Ta5V4Mo (Cm)

This crystal was built from V9Mo (C2/m; itself a constructed crystal) by replacing 55.6% of the V by Ta in an ordered pattern.

Method
r2SCAN: meta-GGA DFT (our DFT code), gave the structure
HSE06: hybrid DFT (our DFT code), relaxed for itself
PBEsol: plane-wave DFT (our DFT code), relaxed for itself
MACE-MPA-0: machine-learned potential, relaxed for itself

Computing times, on virtual CPUs of a shared AMD EPYC server
Method | k-points | One run
r2SCAN (our DFT code) | 9×9×7 | 3.2 min on 2 CPUs
r2SCAN (VASP) | 9×9×7 | not given
PBEsol (our DFT code) | 9×9×7 | 1.9 min on 2 CPUs
r2SCAN+SOC (our DFT code) | 9×9×7 | 5.5 min on 6 CPUs
TM (VASP) | 9×9×7 | not given
HSE06 (our DFT code) | 9×9×7 | 2.8 min on 16 CPUs
MACE-MPA-0 | n/a | under 1 s on 1 CPU
One run is the wall time to compute the 10-atom cell from scratch, at fixed geometry with those k-points, plus any analysis of its bands, orbitals and charges, which differs between methods.

HSE06 tends to make a metal's bands too wide and its moments too large, so a GGA is often nearer to measurement. The density of states is a broadened average over interpolated bands, and can be 20% or more from the value at the Fermi level itself.

Structure
data_Ta5V4Mo
_symmetry_space_group_name_H-M 'Cm'
_symmetry_Int_Tables_number 8
_cell_length_a 13.053
_cell_length_b 4.484
_cell_length_c 5.479
_cell_angle_alpha 90
_cell_angle_beta 97.55
_cell_angle_gamma 90
loop_
_atom_site_label
_atom_site_fract_x
_atom_site_fract_y
_atom_site_fract_z
Ta1 0.0047 0 0.0043
Ta2 0.202 0 0.3994
V1 0.8033 0 0.5978
V2 0.2005 0 0.9018
Ta3 0.7951 0 0.0997
Ta4 0.3923 0 0.8029
V3 0.5987 0 0.194
V4 0.4055 0 0.308
Ta5 0.6024 0 0.6953
Mo1 0.9957 0 0.4969

Properties
Formation energy (eV/atom): r2SCAN gives −0.009, HSE06 gives −0.026, PBEsol gives −0.006, MACE-MPA-0 gives −0.010
Volume per atom (Å³): r2SCAN gives 15.90, HSE06 gives 15.85, PBEsol gives 15.55, MACE-MPA-0 gives 16.03
Bulk modulus (GPa): MACE-MPA-0 gives 198
Density of states within 0.4 eV of E_F (states/eV per atom): r2SCAN gives 1.33, HSE06 gives 0.98, PBEsol gives 1.35

It has no band gap in r2SCAN, and the states at the Fermi level are mainly V d and Ta d. It has none in HSE06 either.

Stability
At 0 K, MACE-MPA-0 finds no imaginary vibration in a supercell of 80 atoms. Its r2SCAN energy of mixing from V9Mo and Ta9Mo in the C2/m structure is +22 meV/atom.